Relaxed surfaces of TlTa6Se8 (P-6)

Miller indices refer to the conventional cell with roughly a = 10.1 Å, c = 3.5 Å. A slab's termination, or an adsorbate's site, needn't be the most stable one. Unless it was free, the lattice is the bulk crystal's, which may come from another functional.

A (10-10) slab (16 Se, 12 Ta and 2 Tl atoms), relaxed in r2SCAN with the first 12 atoms held:
30
Lattice="3.4468 0 0 0 10.1661 0 0 0 30.9754" pbc="T T F"
Ta 0 0.677 12.926
Se 0 8.261 13.272
Tl 0 5.083 13.824
Se 1.723 1.956 14.379
Ta 1.723 9.53 14.721
Se 1.723 7.127 16.254
Se 0 0 16.759
Se 0 3.972 16.851
Ta 1.723 2.082 17.226
Ta 0 6.508 18.088
Ta 1.723 8.72 18.328
Ta 0 2.98 19.261
Se 1.723 1.961 7.468
Se 0 5.065 7.813
Se 0 8.822 8.002
Ta 1.723 6.967 8.577
Ta 0 1.296 9.271
Ta 1.723 3.654 9.405
Ta 0 7.999 10.52
Se 1.723 10.103 10.876
Se 1.723 6.089 10.988
Se 0 2.966 11.251
Se 1.723 1.085 19.65
Se 1.723 5.08 19.692
Se 0 8.116 20.157
Ta 0 5.787 21.775
Se 0 3.137 22.137
Tl 0 10.03 22.596
Se 1.723 7.061 23.293
Ta 1.723 4.564 23.416

A (10-10) slab (16 Se, 12 Ta and 2 Tl atoms), relaxed in r2SCAN with the first 12 atoms held:
30
Lattice="3.4468 0 0 0 10.1661 0 0 0 30.9301" pbc="T T F"
Ta 1.723 2.082 11.75
Ta 0 6.508 12.612
Ta 1.723 8.72 12.852
Ta 0 2.98 13.785
Se 1.723 1.083 14.167
Se 1.723 5.083 14.217
Se 0 8.1 14.676
Ta 0 5.76 16.254
Se 0 3.177 16.6
Tl 0 0 17.152
Se 1.723 7.039 17.707
Ta 1.723 4.447 18.049
Ta 0 0.595 7.567
Se 0 8.266 7.639
Tl 0 5.171 8.464
Se 1.723 2.004 8.87
Ta 1.723 9.507 9.183
Se 1.723 7.124 10.771
Se 0 0 11.278
Se 0 3.97 11.365
Se 1.723 2.101 19.711
Se 0 5.139 20.107
Se 0 9.134 20.057
Ta 1.723 7.228 20.491
Ta 0 1.404 21.568
Ta 1.723 3.759 21.702
Ta 0 8.247 22.449
Se 1.723 6.389 23.004
Se 1.723 10.164 23.183
Se 0 3.093 23.505

A (11-20) slab (24 Se, 18 Ta and 3 Tl atoms), relaxed in r2SCAN with the first 21 atoms held:
45
Lattice="3.4468 0 0 0 17.6083 0 0 0 31.0228" pbc="T T F"
Ta 1.723 3.403 12.407
Se 1.723 11.234 12.445
Se 1.723 0.555 12.533
Ta 0 13.068 13.064
Se 1.723 5.819 13.407
Ta 0 16.71 13.812
Se 0 2.935 14.489
Tl 0 8.804 14.489
Se 1.723 14.674 14.489
Ta 1.723 0.897 15.125
Se 0 11.832 15.6
Ta 1.723 4.504 15.936
Se 0 17.057 16.395
Se 0 6.328 16.556
Ta 0 14.242 16.592
Se 1.723 2.43 17.528
Ta 1.723 12.207 17.49
Se 1.723 9.359 17.616
Ta 0 4.264 18.147
Se 1.723 14.623 18.49
Ta 0 7.906 18.895
Se 1.723 9.126 7.52
Ta 0 7.853 8.942
Se 1.723 5.876 9.306
Se 0 11.85 9.273
Tl 0 0.161 9.51
Ta 1.723 9.865 10.053
Se 0 3.088 10.52
Ta 1.723 13.196 10.863
Se 0 15.077 11.317
Ta 0 5.506 11.442
Se 0 8.389 11.416
Se 1.723 5.873 19.561
Se 0 11.744 19.57
Tl 0 17.552 19.583
Ta 1.723 9.705 20.21
Se 0 2.984 20.726
Ta 1.723 13.358 21.054
Se 0 8.262 21.482
Ta 0 5.477 21.714
Se 0 15.2 21.793
Ta 1.723 3.597 22.546
Se 1.723 11.206 22.626
Ta 0 13.058 23.081
Se 1.723 5.814 23.656

A (21-30) slab (32 Se, 24 Ta and 4 Tl atoms), relaxed in r2SCAN with the first 30 atoms held:
60
Lattice="3.4468 0 0 0 26.897 0 0 0 30.0632" pbc="T T F"
Ta 0 7.892 11.759
Se 1.723 5.764 12.039
Se 0 24.075 12.491
Se 0 2.763 12.593
Se 1.723 14.564 12.63
Se 1.723 20.064 12.71
Se 0 11.527 13.148
Ta 1.723 9.407 13.388
Ta 0 21.748 13.664
Ta 0 4.942 14.022
Se 1.723 26.851 14.105
Tl 0 17.291 14.258
Se 0 7.744 14.361
Ta 1.723 2.774 14.52
Ta 1.723 12.795 14.865
Ta 0 25.183 15.087
Se 1.723 23.055 15.367
Se 0 14.469 15.819
Se 0 20.054 15.921
Se 1.723 4.958 15.958
Se 1.723 10.458 16.037
Se 0 1.921 16.476
Ta 1.723 26.698 16.716
Ta 0 12.142 16.992
Se 1.723 17.245 17.433
Ta 0 22.233 17.35
Tl 0 7.685 17.585
Se 0 25.035 17.688
Ta 1.723 20.065 17.847
Ta 1.723 3.189 18.193
Se 1.723 18.969 7.482
Tl 0 9.789 7.786
Ta 1.723 5.029 8.349
Se 1.723 15.43 8.621
Ta 0 17.445 8.635
Se 0 6.802 9.08
Se 1.723 2.716 9.295
Se 0 12.454 9.297
Se 0 21.321 9.741
Ta 1.723 19.211 10.111
Ta 0 4.419 10.305
Ta 0 14.656 10.648
Se 1.723 9.565 10.773
Tl 0 0.098 10.94
Ta 1.723 12.405 11.211
Se 0 17.489 11.161
Ta 1.723 22.338 11.568
Ta 0 15.584 18.415
Se 1.723 13.509 18.699
Se 0 4.871 19.253
Se 0 10.494 19.346
Se 1.723 22.218 19.255
Se 1.723 0.798 19.369
Ta 1.723 17.23 19.938
Se 0 19.256 19.927
Ta 0 2.538 20.145
Ta 0 12.793 20.758
Se 0 15.661 21.075
Ta 1.723 10.798 21.244
Se 1.723 12.79 22.726

A (41-50) slab (48 Se, 36 Ta and 6 Tl atoms), relaxed in r2SCAN with the first 49 atoms held:
90
Lattice="3.4468 0 0 0 46.5871 0 0 0 30.2316" pbc="T T F"
Se 0 7.174 11.993
Se 1.723 19.604 12.119
Se 0 23.605 12.476
Se 1.723 36.105 12.548
Se 1.723 4.189 13.176
Ta 1.723 12.102 13.214
Ta 0 41.054 13.179
Ta 1.723 45.563 13.189
Se 0 1.109 13.255
Tl 0 16.638 13.255
Ta 0 21.134 13.304
Se 1.723 32.167 13.255
Ta 0 34.314 13.281
Se 0 29.118 13.374
Ta 1.723 38.837 13.361
Se 0 43.778 13.914
Se 1.723 9.621 14.04
Se 0 13.622 14.397
Se 1.723 26.122 14.47
Ta 1.723 2.119 15.135
Ta 0 31.071 15.1
Ta 1.723 35.58 15.11
Se 1.723 40.793 15.097
Tl 0 6.655 15.176
Ta 0 11.151 15.225
Se 1.723 22.184 15.176
Ta 0 24.331 15.202
Se 0 37.713 15.176
Se 0 19.135 15.295
Ta 1.723 28.854 15.283
Se 0 33.795 15.835
Se 1.723 46.225 15.961
Se 0 3.639 16.318
Se 1.723 16.139 16.391
Ta 0 21.088 17.021
Ta 1.723 25.597 17.031
Se 1.723 30.81 17.018
Ta 0 1.168 17.146
Se 1.723 12.201 17.097
Ta 0 14.348 17.124
Se 0 27.73 17.097
Ta 1.723 38.723 17.056
Tl 0 43.259 17.097
Se 0 9.152 17.217
Ta 1.723 18.871 17.204
Se 0 23.812 17.756
Se 1.723 36.242 17.882
Se 0 40.243 18.239
Se 1.723 6.156 18.312
Ta 1.723 41.953 7.578
Tl 0 0.144 7.679
Se 1.723 39.529 8.182
Se 0 43.602 8.555
Se 1.723 9.321 8.687
Se 1.723 5.595 9.258
Ta 0 41.07 9.427
Ta 0 7.605 9.542
Ta 1.723 31.955 9.504
Tl 0 36.718 9.453
Se 0 2.544 9.566
Se 1.723 29.532 10.098
Se 0 33.602 10.483
Se 1.723 46.089 10.622
Ta 0 4.542 11.199
Ta 1.723 9.107 11.308
Se 0 11.283 11.279
Se 1.723 42.158 11.335
Ta 1.723 22.006 11.437
Tl 0 26.759 11.396
Ta 0 31.07 11.36
Ta 0 44.294 11.36
Ta 1.723 2.244 11.46
Se 0 39.091 11.45
Ta 0 11.144 18.899
Ta 1.723 15.728 18.866
Se 1.723 20.791 18.905
Ta 0 37.834 18.914
Se 1.723 2.274 19.032
Ta 0 4.375 19.055
Se 0 17.749 19.138
Ta 1.723 8.821 19.201
Se 0 45.78 19.234
Se 0 13.981 19.737
Ta 1.723 5.759 20.798
Se 1.723 10.841 20.793
Ta 0 1.261 20.963
Se 0 7.784 21.1
Ta 1.723 45.804 21.156
Se 0 4.049 21.694
Se 1.723 0.974 22.91
